Relaxed point defects in Mg2HfO4 (C2/m)

Each is one defect in a periodic cell, named by the atoms that it adds and removes. Nearby atoms may have rearranged, and its site needn't be the most stable one. Unless it was free, the lattice is the bulk crystal's, which may come from another functional.

Tc in place of one Hf atom (Hf8Mg18O36Tc, charge -1, atomic moments summing to 1.9 μB), loosely relaxed in r2SCAN:
63
Lattice="-6.9437 -4.9526 4.9166 6.9437 -4.9526 -4.9166 9.5241 0 4.9358" pbc="T T T"
O 8.265 -4.952 -3.363
Mg 4.641 -6.599 -2.583
Mg 10.119 -4.954 -2.591
Mg 4.638 -3.31 -2.588
O 4.178 -4.953 -1.574
O 6.384 -6.6 -0.978
O 11.837 -4.953 -0.989
O 6.389 -3.307 -0.975
Hf 0.001 -6.632 -0.001
Hf 10.951 -6.603 0.009
Hf 5.516 -4.952 0.007
Hf 0 -3.275 0
Hf 10.948 -3.302 0.01
Tc 0 -0.001 0
O 4.639 -6.61 1.02
O -0.838 -4.954 1.048
O 10.083 -4.953 1.01
O 4.638 -3.296 1.02
O -0.836 -8.174 1.079
O -0.837 -1.732 1.078
O 6.818 -8.263 1.603
O 1.359 -6.595 1.559
O 12.279 -6.604 1.595
O 6.807 -4.953 1.6
O 1.359 -3.308 1.559
O 12.277 -3.298 1.596
O 6.817 -1.641 1.605
Mg -2.29 -4.953 2.341
Mg 8.715 -8.26 2.429
Mg 3.195 -6.608 2.354
Mg 8.689 -4.954 2.409
Mg 3.195 -3.299 2.355
Mg 8.715 -1.65 2.429
Mg 0.809 -8.258 2.507
Mg 0.835 -4.952 2.527
Mg 0.808 -1.647 2.508
Mg 6.329 -6.608 2.582
Mg 11.814 -4.952 2.595
Mg 6.329 -3.298 2.582
O 2.708 -8.265 3.331
O -2.752 -6.607 3.34
O 2.716 -4.954 3.336
O -2.755 -3.303 3.342
O 2.706 -1.643 3.333
O 8.165 -6.598 3.377
O 8.164 -3.312 3.378
O 10.361 -8.175 3.859
O 4.885 -6.61 3.915
O -0.559 -4.953 3.926
O 10.363 -4.953 3.888
O 4.884 -3.297 3.915
O 10.36 -1.733 3.857
Hf -1.424 -6.604 4.927
Hf 4.006 -4.954 4.931
Hf -1.427 -3.304 4.928
O 3.133 -6.6 5.91
O -2.314 -4.954 5.924
O 3.139 -3.306 5.914
O 5.345 -4.953 6.51
Mg 4.887 -6.596 7.525
Mg -0.595 -4.953 7.527
Mg 4.884 -3.308 7.52
O 1.259 -4.955 8.299

Tc in place of one Hf atom (Hf8Mg18O36Tc, charge -3), loosely relaxed in r2SCAN:
63
Lattice="-6.9437 -4.9526 4.9166 6.9437 -4.9526 -4.9166 9.5241 0 4.9358" pbc="T T T"
O 8.323 -4.95 -3.218
Mg 4.644 -6.586 -2.577
Mg 10.124 -4.953 -2.552
Mg 4.643 -3.319 -2.576
O 4.162 -4.954 -1.551
O 6.386 -6.6 -0.976
O 11.846 -4.951 -1.022
O 6.385 -3.305 -0.976
Hf 0.008 -6.678 0.005
Hf 5.533 -4.952 -0.001
Hf 0.011 -3.229 -0.001
O 4.641 -6.599 1.027
O 10.104 -4.953 1.019
O 4.64 -3.308 1.028
O -0.808 -4.951 1.058
O -0.846 -1.831 1.148
O -0.848 -8.072 1.151
O 1.41 -6.59 1.549
O 1.408 -3.313 1.549
O 6.823 -8.231 1.561
O 12.298 -6.604 1.594
O 6.832 -4.952 1.58
O 12.296 -3.301 1.596
O 6.821 -1.674 1.563
Mg -2.252 -4.953 2.335
Mg 3.209 -6.603 2.363
Mg 8.716 -4.955 2.444
Mg 3.207 -3.303 2.361
Mg 0.803 -8.26 2.478
Mg 8.746 -8.265 2.45
Mg 0.834 -4.953 2.486
Mg 0.804 -1.642 2.478
Mg 8.745 -1.646 2.452
Mg 6.344 -6.603 2.568
Mg 11.801 -4.953 2.598
Mg 6.341 -3.304 2.568
O -2.749 -6.604 3.337
O 2.719 -4.954 3.348
O -2.749 -3.303 3.336
O 2.727 -8.233 3.367
O 8.143 -6.594 3.383
O 8.14 -3.317 3.383
O 2.727 -1.675 3.367
O 10.394 -8.062 3.775
O 10.394 -1.845 3.775
O 4.913 -6.599 3.902
O -0.552 -4.953 3.913
O 10.354 -4.955 3.874
O 4.91 -3.308 3.904
Hf 4.031 -8.251 4.92
Hf -1.425 -6.606 4.925
Tc -6.925 -4.951 4.91
Hf 4.016 -4.956 4.93
Hf -1.426 -3.3 4.926
Hf 4.032 -1.653 4.919
O 3.162 -6.602 5.905
O -2.296 -4.954 5.949
O 3.162 -3.306 5.902
O 5.387 -4.951 6.481
Mg 4.906 -6.583 7.509
Mg -0.571 -4.953 7.483
Mg 4.907 -3.321 7.51
O 1.229 -4.956 8.149

Tc in place of one Hf atom (Hf8Mg18O36Tc, charge -2, atomic moments summing to 0.9 μB), loosely relaxed in r2SCAN:
63
Lattice="-6.9437 -4.9526 4.9166 6.9437 -4.9526 -4.9166 9.5241 0 4.9358" pbc="T T T"
O 8.301 -4.952 -3.267
Mg 4.636 -6.595 -2.574
Mg 10.109 -4.954 -2.566
Mg 4.632 -3.313 -2.579
O 4.168 -4.953 -1.559
O 6.389 -6.603 -0.971
O 11.847 -4.955 -1
O 6.387 -3.308 -0.963
Hf 5.515 -8.248 0.017
Hf 0.002 -6.667 0.003
Hf 10.957 -6.6 0.009
Hf 5.525 -4.961 0.003
Hf 10.953 -3.313 0.011
Hf 0.004 -3.242 0.005
Hf 5.519 -1.654 0.017
Tc 0.004 -0.002 0.004
O 4.63 -6.602 1.031
O 10.08 -4.958 1.016
O 4.635 -3.309 1.025
O -0.857 -8.105 1.127
O -0.824 -4.954 1.059
O -0.858 -1.802 1.127
O 6.813 -8.24 1.583
O 1.381 -6.593 1.559
O 12.283 -6.602 1.6
O 6.811 -4.954 1.595
O 1.385 -3.315 1.559
O 12.281 -3.303 1.599
O 6.815 -1.665 1.583
Mg -2.273 -4.955 2.335
Mg 3.19 -6.606 2.365
Mg 8.696 -4.955 2.44
Mg 3.196 -3.304 2.363
Mg 0.798 -8.264 2.484
Mg 8.728 -8.264 2.459
Mg 0.829 -4.954 2.505
Mg 0.804 -1.645 2.483
Mg 8.732 -1.647 2.458
Mg 6.331 -6.605 2.582
Mg 11.8 -4.953 2.607
Mg 6.336 -3.302 2.581
O -2.749 -6.605 3.344
O 2.715 -4.954 3.35
O -2.753 -3.306 3.344
O 2.718 -8.246 3.36
O 8.142 -6.595 3.386
O 8.146 -3.315 3.386
O 2.72 -1.665 3.358
O 10.387 -8.106 3.815
O 10.388 -1.802 3.817
O 4.892 -6.607 3.922
O -0.556 -4.952 3.932
O 10.351 -4.955 3.885
O 4.897 -3.302 3.917
Hf 4.001 -4.949 4.938
O 3.146 -6.603 5.906
O -2.305 -4.952 5.944
O 3.144 -3.302 5.911
O 5.359 -4.954 6.501
Mg 4.898 -6.595 7.523
Mg -0.576 -4.954 7.504
Mg 4.896 -3.312 7.519
O 1.231 -4.957 8.207

Tc in place of one Hf atom (Hf17Mg36O72Tc, charge +3), loosely relaxed in r2SCAN:
126
Lattice="5.4893 11.5561 0.0064 10.9786 -6.6035 0.0127 8.3981 1.6509 -9.8397" pbc="T T T"
Hf 19.35 4.977 -9.819
Hf 13.902 6.529 -9.83
Hf 19.362 8.261 -9.822
Hf 13.899 9.773 -9.828
O 18.442 -3.57 -8.971
O 12.94 11.831 -8.985
O 18.464 -0.056 -8.852
O 13.003 4.962 -8.855
O 12.976 8.3 -8.87
O 13.016 -1.648 -8.821
O 13.029 1.659 -8.845
O 18.486 3.285 -8.82
O 18.498 6.602 -8.799
O 15.207 -3.308 -8.262
O 9.612 1.638 -8.33
O 15.2 0.009 -8.245
O 20.649 1.616 -8.238
O 15.199 3.321 -8.239
O 9.629 4.868 -8.243
O 20.679 4.94 -8.249
O 15.174 6.634 -8.223
O 15.128 9.978 -8.217
Mg 11.605 -1.636 -7.47
Mg 17.057 0.011 -7.462
Mg 11.686 1.644 -7.468
Mg 17.068 3.318 -7.453
Mg 11.586 4.924 -7.508
Mg 17.065 6.622 -7.452
Mg 11.559 8.231 -7.499
Mg 11.555 11.572 -7.463
Mg 17.052 -3.334 -7.45
Mg 14.736 -1.653 -7.267
Mg 14.748 1.661 -7.254
Mg 20.212 3.292 -7.251
Mg 20.19 6.602 -7.264
Mg 9.284 3.272 -7.173
Mg 14.735 4.961 -7.233
Mg 9.23 6.58 -7.245
Mg 14.738 8.269 -7.206
Mg 9.304 0.016 -7.146
O 16.553 -4.964 -6.467
O 16.606 -1.655 -6.5
O 11.143 0.034 -6.495
O 16.6 1.664 -6.46
O 11.123 3.264 -6.516
O 11.097 6.563 -6.523
O 16.595 8.287 -6.46
O 11.113 9.887 -6.524
O 16.596 4.971 -6.448
O 7.752 -0.002 -6.012
O 7.753 3.274 -6.009
O 13.311 -1.638 -5.909
O 13.304 1.664 -5.927
O 18.782 3.307 -5.907
O 13.273 4.941 -5.932
O 7.792 6.604 -5.935
O 18.775 6.626 -5.902
O 13.263 8.226 -5.94
Hf 12.466 -3.276 -4.901
Hf 12.472 0.013 -4.887
Hf 6.9 1.638 -4.911
Hf 17.945 1.648 -4.904
Hf 12.432 3.301 -4.911
Hf 6.925 4.952 -4.918
Hf 17.966 4.961 -4.911
Hf 12.395 6.586 -4.933
Hf 12.401 9.879 -4.92
O 11.603 -1.626 -3.884
O 6.091 -0.024 -3.92
O 17.076 -0.005 -3.886
O 11.593 1.661 -3.89
O 6.085 3.293 -3.914
O 11.563 4.938 -3.891
O 11.561 8.24 -3.911
O 17.113 3.325 -3.813
O 17.118 6.603 -3.811
O 8.273 -1.688 -3.363
O 8.271 1.63 -3.374
O 8.266 4.934 -3.36
O 8.313 11.565 -3.354
O 13.756 -3.285 -3.3
O 13.772 0.037 -3.297
O 13.741 3.335 -3.305
O 13.727 6.565 -3.325
O 8.261 8.257 -3.32
Mg 15.58 3.326 -2.653
Mg 15.568 6.582 -2.672
Mg 10.131 -1.67 -2.614
Mg 4.675 -0.002 -2.558
Mg 15.637 0.02 -2.578
Mg 10.132 1.639 -2.587
Mg 4.653 3.306 -2.573
Mg 10.118 4.941 -2.565
Mg 10.134 8.254 -2.554
Mg 13.31 -4.971 -2.357
Mg 7.801 -0.022 -2.372
Mg 7.799 3.281 -2.366
Mg 13.182 4.956 -2.353
Mg 7.81 6.59 -2.362
Mg 7.818 9.935 -2.372
Mg 13.308 -1.632 -2.32
Mg 13.279 1.676 -2.313
Mg 13.266 8.237 -2.35
O 9.74 -3.378 -1.605
O 9.691 -0.034 -1.599
O 4.187 1.659 -1.572
O 15.241 1.733 -1.577
O 9.666 3.28 -1.581
O 4.219 4.983 -1.585
O 9.667 6.594 -1.575
O 9.661 9.908 -1.559
O 15.256 4.958 -1.492
O 11.887 -1.705 -0.954
O 6.368 -0.001 -1.024
O 11.864 1.638 -0.968
O 6.38 3.314 -1
O 11.838 4.94 -0.976
O 6.409 6.652 -0.966
O 11.851 8.247 -1.001
O 11.923 -5.228 -0.838
O 6.429 10.175 -0.85
Hf 10.971 -3.184 0.006
Hf 5.506 -1.663 0.001
Hf 10.965 0.068 0.008
Hf 5.517 1.619 -0.002
Tc 5.489 11.551 0.006

Tc in place of one Hf atom (Hf17Mg36O72Tc, charge +1, atomic moments summing to 1.9 μB), relaxed in r2SCAN:
126
Lattice="5.4893 11.5561 0.0064 10.9786 -6.6035 0.0127 8.3981 1.6509 -9.8397" pbc="T T T"
Hf 19.37 -1.628 -9.823
Hf 19.374 1.663 -9.826
Hf 19.361 4.954 -9.819
Hf 19.365 8.253 -9.822
O 18.526 -3.391 -8.856
O 13.038 11.66 -8.871
O 13.022 -1.646 -8.824
O 18.502 -0.027 -8.823
O 13.034 1.66 -8.833
O 18.507 3.286 -8.815
O 13.018 4.962 -8.831
O 18.503 6.599 -8.809
O 13.014 8.281 -8.833
O 9.693 1.656 -8.374
O 15.203 -3.307 -8.255
O 9.701 4.928 -8.258
O 15.205 0.001 -8.247
O 20.686 1.635 -8.241
O 15.207 3.311 -8.25
O 20.691 4.948 -8.247
O 15.196 6.619 -8.246
O 15.188 9.933 -8.248
Mg 17.075 -3.325 -7.486
Mg 11.591 -1.638 -7.484
Mg 17.074 0.003 -7.47
Mg 11.628 1.654 -7.498
Mg 17.078 3.308 -7.469
Mg 11.588 4.94 -7.488
Mg 17.073 6.613 -7.469
Mg 11.585 8.244 -7.484
Mg 11.587 11.573 -7.493
Mg 14.737 -1.654 -7.261
Mg 9.245 0.019 -7.268
Mg 14.739 1.656 -7.261
Mg 9.24 3.288 -7.267
Mg 20.224 3.298 -7.251
Mg 14.733 4.959 -7.258
Mg 9.242 6.592 -7.258
Mg 20.212 6.601 -7.253
Mg 14.734 8.268 -7.252
O 16.594 -4.958 -6.481
O 16.619 -1.661 -6.502
O 11.111 0.031 -6.513
O 16.605 1.656 -6.48
O 11.109 3.277 -6.509
O 16.603 4.961 -6.479
O 11.118 6.588 -6.494
O 16.602 8.27 -6.481
O 11.131 9.905 -6.513
O 7.805 0.001 -5.952
O 13.297 -1.64 -5.919
O 13.304 1.655 -5.921
O 7.804 3.291 -5.947
O 18.791 3.305 -5.907
O 13.292 4.942 -5.925
O 7.811 6.605 -5.925
O 18.784 6.616 -5.905
O 13.3 8.241 -5.92
Hf 12.435 -3.295 -4.904
Hf 12.434 0.006 -4.909
Hf 6.935 1.647 -4.915
Hf 17.926 1.652 -4.901
Hf 12.433 3.302 -4.91
Hf 6.94 4.952 -4.919
Hf 17.932 4.957 -4.906
Hf 12.433 6.597 -4.912
Hf 12.432 9.899 -4.917
O 11.566 -1.638 -3.9
O 6.082 -0.013 -3.916
O 17.056 -0.001 -3.896
O 11.575 1.661 -3.895
O 6.076 3.299 -3.914
O 17.063 3.313 -3.874
O 11.563 4.948 -3.899
O 17.061 6.603 -3.868
O 11.57 8.244 -3.902
O 13.736 -3.301 -3.308
O 8.264 -1.667 -3.34
O 13.748 0.015 -3.326
O 8.263 1.643 -3.342
O 13.757 3.326 -3.311
O 8.261 4.947 -3.341
O 13.755 6.572 -3.308
O 8.248 8.265 -3.318
O 8.273 11.561 -3.34
Mg 10.133 -1.664 -2.569
Mg 4.655 0.003 -2.567
Mg 15.624 0.012 -2.563
Mg 10.134 1.645 -2.563
Mg 4.642 3.306 -2.57
Mg 15.627 3.315 -2.553
Mg 10.127 4.948 -2.559
Mg 15.621 6.584 -2.552
Mg 10.13 8.258 -2.559
Mg 7.793 -0.009 -2.352
Mg 7.789 3.295 -2.352
Mg 7.792 6.6 -2.35
Mg 13.28 -4.97 -2.328
Mg 13.281 -1.64 -2.336
Mg 13.278 1.663 -2.332
Mg 13.238 4.95 -2.323
Mg 13.276 8.242 -2.337
Mg 7.792 9.929 -2.335
O 9.678 -3.33 -1.572
O 9.671 -0.015 -1.575
O 4.175 1.655 -1.573
O 15.165 1.676 -1.563
O 9.66 3.293 -1.571
O 4.18 4.968 -1.58
O 9.661 6.602 -1.573
O 9.664 9.911 -1.565
O 15.174 4.948 -1.446
O 11.852 -1.678 -0.988
O 6.363 0.005 -1.012
O 11.849 1.641 -0.99
O 6.359 3.317 -1.006
O 11.832 4.944 -0.988
O 6.365 6.63 -0.998
O 11.845 8.249 -0.996
O 6.34 9.994 -0.964
O 11.829 -5.056 -0.949
Hf 5.502 -1.65 0.002
Tc 0 0 0
Hf 5.505 1.65 -0.001
Hf 5.492 4.941 0.005
Hf 5.496 8.231 0.002

Tc in place of one Hf atom (Hf17Mg36O72Tc, atomic moments summing to 2.8 μB), relaxed in r2SCAN:
126
Lattice="5.4893 11.5561 0.0064 10.9786 -6.6035 0.0127 8.3981 1.6509 -9.8397" pbc="T T T"
Hf 19.377 -1.664 -9.826
Hf 19.378 1.644 -9.826
Hf 19.373 4.948 -9.825
O 18.542 -3.334 -8.814
O 13.021 -1.649 -8.823
O 18.51 -0.012 -8.817
O 13.027 1.655 -8.827
O 18.509 3.295 -8.816
O 13.02 4.958 -8.824
O 18.507 6.602 -8.816
O 13.019 8.267 -8.825
O 13.052 11.589 -8.822
O 15.205 -3.306 -8.254
O 9.708 1.652 -8.299
O 9.718 4.952 -8.261
O 15.201 6.608 -8.25
O 15.207 9.906 -8.258
O 15.205 0 -8.248
O 20.692 1.645 -8.241
O 15.205 3.304 -8.25
O 20.694 4.953 -8.246
Mg 17.082 -3.317 -7.49
Mg 11.587 -1.645 -7.483
Mg 17.079 0.002 -7.476
Mg 11.587 1.653 -7.505
Mg 17.079 3.303 -7.475
Mg 11.587 4.948 -7.482
Mg 17.076 6.607 -7.476
Mg 11.589 8.249 -7.482
Mg 11.594 11.569 -7.496
Mg 14.735 -1.654 -7.26
Mg 9.229 0.012 -7.297
Mg 14.732 1.652 -7.259
Mg 9.23 3.29 -7.294
Mg 20.225 3.301 -7.253
Mg 14.731 4.955 -7.261
Mg 9.244 6.598 -7.263
Mg 20.219 6.602 -7.251
Mg 14.732 8.26 -7.261
O 16.604 -4.954 -6.485
O 16.616 -1.659 -6.499
O 11.11 0.013 -6.503
O 16.606 1.652 -6.485
O 11.112 3.292 -6.499
O 16.605 4.955 -6.488
O 11.119 6.6 -6.489
O 16.604 8.259 -6.486
O 11.128 9.91 -6.505
O 13.299 -1.65 -5.92
O 7.815 0.001 -5.93
O 13.3 1.652 -5.92
O 7.814 3.297 -5.929
O 18.79 3.301 -5.912
O 13.299 4.949 -5.921
O 7.812 6.605 -5.924
O 18.786 6.607 -5.911
O 13.303 8.25 -5.919
Hf 12.428 -3.302 -4.906
Hf 12.429 0.002 -4.916
Hf 6.947 1.65 -4.918
Hf 17.92 1.653 -4.899
Hf 12.433 3.302 -4.91
Hf 6.946 4.95 -4.921
Hf 17.919 4.953 -4.903
Hf 12.437 6.601 -4.905
Hf 12.438 9.905 -4.915
O 11.563 -1.646 -3.902
O 6.08 -0.003 -3.909
O 17.054 -0.002 -3.897
O 11.567 1.654 -3.899
O 6.076 3.302 -3.908
O 17.052 3.306 -3.891
O 11.566 4.952 -3.901
O 17.052 6.602 -3.89
O 11.567 8.253 -3.901
O 13.738 -3.306 -3.315
O 8.262 -1.655 -3.335
O 13.747 0.004 -3.331
O 8.261 1.648 -3.332
O 13.754 3.312 -3.321
O 8.26 4.951 -3.336
O 13.757 6.59 -3.317
O 8.25 8.262 -3.321
O 8.262 11.557 -3.336
Mg 10.134 -1.657 -2.559
Mg 4.647 0.002 -2.569
Mg 15.622 0.006 -2.557
Mg 10.135 1.649 -2.559
Mg 4.641 3.302 -2.568
Mg 10.134 4.951 -2.561
Mg 10.131 8.258 -2.56
Mg 15.636 3.314 -2.526
Mg 15.637 6.591 -2.523
Mg 13.273 -4.966 -2.325
Mg 13.277 -1.646 -2.338
Mg 7.79 -0.004 -2.345
Mg 13.279 1.656 -2.338
Mg 7.787 3.301 -2.345
Mg 13.279 4.95 -2.316
Mg 7.787 6.602 -2.345
Mg 13.279 8.248 -2.338
Mg 7.784 9.921 -2.331
O 9.659 -3.303 -1.563
O 9.665 -0.004 -1.57
O 4.172 1.651 -1.575
O 15.148 1.652 -1.559
O 9.661 3.3 -1.571
O 4.174 4.958 -1.579
O 9.661 6.603 -1.573
O 9.662 9.909 -1.567
O 15.158 4.952 -1.521
O 11.814 -4.986 -0.999
O 11.847 -1.664 -0.996
O 6.359 0.002 -1.005
O 11.846 1.646 -0.996
O 6.357 3.308 -1.004
O 11.839 4.949 -0.993
O 6.356 6.615 -1.003
O 11.845 8.253 -0.997
O 6.324 9.938 -1.006
Hf 5.494 -1.651 0.007
Tc 0 0 0
Hf 5.493 1.656 0.005
Hf 5.488 4.959 0.005
Hf 10.974 6.604 0.013
Hf 5.489 8.267 0.005

Tc in place of one Hf atom (Hf17Mg36O72Tc, charge +2, atomic moments summing to 1 μB), relaxed in r2SCAN:
126
Lattice="5.4893 11.5561 0.0064 10.9786 -6.6035 0.0127 8.3981 1.6509 -9.8397" pbc="T T T"
Hf 19.352 4.965 -9.816
Hf 19.358 8.259 -9.819
O 18.49 -3.461 -8.908
O 13 11.716 -8.915
O 13.016 -1.643 -8.824
O 18.491 -0.048 -8.83
O 13.034 1.66 -8.843
O 18.498 3.282 -8.817
O 13.016 4.967 -8.84
O 18.495 6.601 -8.804
O 13.002 8.3 -8.842
O 9.651 1.651 -8.401
O 15.202 -3.306 -8.258
O 9.677 4.904 -8.25
O 15.204 0.007 -8.245
O 20.672 1.623 -8.239
O 15.204 3.316 -8.245
O 20.684 4.943 -8.247
O 15.185 6.626 -8.237
O 15.169 9.95 -8.239
Mg 17.064 -3.333 -7.476
Mg 11.599 -1.636 -7.475
Mg 17.068 0.007 -7.466
Mg 11.682 1.652 -7.474
Mg 17.074 3.313 -7.462
Mg 11.595 4.934 -7.494
Mg 17.066 6.617 -7.459
Mg 11.574 8.238 -7.489
Mg 11.574 11.575 -7.484
Mg 14.735 -1.652 -7.263
Mg 14.749 1.66 -7.255
Mg 20.2 6.601 -7.259
Mg 9.266 0.007 -7.225
Mg 9.26 3.293 -7.227
Mg 20.222 3.293 -7.25
Mg 14.737 4.96 -7.246
Mg 9.24 6.587 -7.248
Mg 14.737 8.268 -7.233
O 16.572 -4.96 -6.475
O 16.615 -1.66 -6.506
O 11.114 0.045 -6.516
O 16.608 1.661 -6.469
O 11.109 3.264 -6.518
O 16.604 4.965 -6.463
O 11.112 6.576 -6.502
O 16.598 8.28 -6.471
O 11.126 9.897 -6.517
O 7.785 0.002 -5.984
O 7.784 3.281 -5.982
O 13.294 -1.637 -5.918
O 13.302 1.66 -5.924
O 18.789 3.307 -5.905
O 13.281 4.937 -5.929
O 7.806 6.61 -5.925
O 18.777 6.621 -5.903
O 13.289 8.232 -5.925
Hf 12.444 -3.29 -4.9
Hf 12.445 0.006 -4.898
Hf 6.916 1.645 -4.918
Hf 17.935 1.65 -4.898
Hf 12.433 3.302 -4.911
Hf 6.931 4.954 -4.922
Hf 17.95 4.959 -4.903
Hf 12.421 6.597 -4.923
Hf 12.422 9.893 -4.921
O 11.576 -1.629 -3.896
O 6.089 -0.018 -3.917
O 17.06 -0.006 -3.895
O 11.585 1.666 -3.892
O 6.077 3.297 -3.916
O 11.564 4.944 -3.897
O 11.572 8.241 -3.903
O 17.082 3.322 -3.839
O 17.08 6.602 -3.837
O 8.262 1.638 -3.358
O 8.258 4.943 -3.352
O 13.739 -3.294 -3.304
O 8.268 -1.676 -3.35
O 13.754 0.028 -3.319
O 13.757 3.34 -3.303
O 13.752 6.559 -3.305
O 8.251 8.264 -3.315
O 8.294 11.564 -3.346
Mg 10.129 -1.664 -2.588
Mg 4.666 0.002 -2.562
Mg 15.626 0.017 -2.573
Mg 10.129 1.644 -2.575
Mg 4.643 3.311 -2.571
Mg 15.606 3.31 -2.593
Mg 10.116 4.944 -2.566
Mg 15.6 6.597 -2.596
Mg 10.131 8.255 -2.558
Mg 7.799 -0.014 -2.362
Mg 7.792 3.29 -2.359
Mg 7.798 6.596 -2.355
Mg 13.292 -4.971 -2.337
Mg 13.292 -1.634 -2.332
Mg 13.271 1.669 -2.327
Mg 13.183 4.952 -2.347
Mg 13.267 8.24 -2.346
Mg 7.802 9.936 -2.345
O 9.697 -3.347 -1.582
O 9.681 -0.023 -1.584
O 4.182 1.66 -1.574
O 15.189 1.7 -1.571
O 9.662 3.287 -1.576
O 4.193 4.981 -1.582
O 9.662 6.597 -1.575
O 9.664 9.909 -1.563
O 15.215 4.952 -1.42
O 11.864 -1.697 -0.979
O 6.37 0.002 -1.017
O 11.85 1.637 -0.981
O 6.367 3.322 -1.004
O 11.831 4.943 -0.978
O 6.375 6.651 -0.991
O 11.85 8.247 -0.997
O 11.866 -5.113 -0.906
O 6.376 10.065 -0.913
Hf 10.974 -3.236 0.012
Hf 5.508 -1.656 -0.002
Tc 0 0 0
Hf 10.971 0.035 0.013
Hf 5.514 1.638 -0.005
Hf 5.496 4.917 0.005
Hf 5.493 8.189 0.007
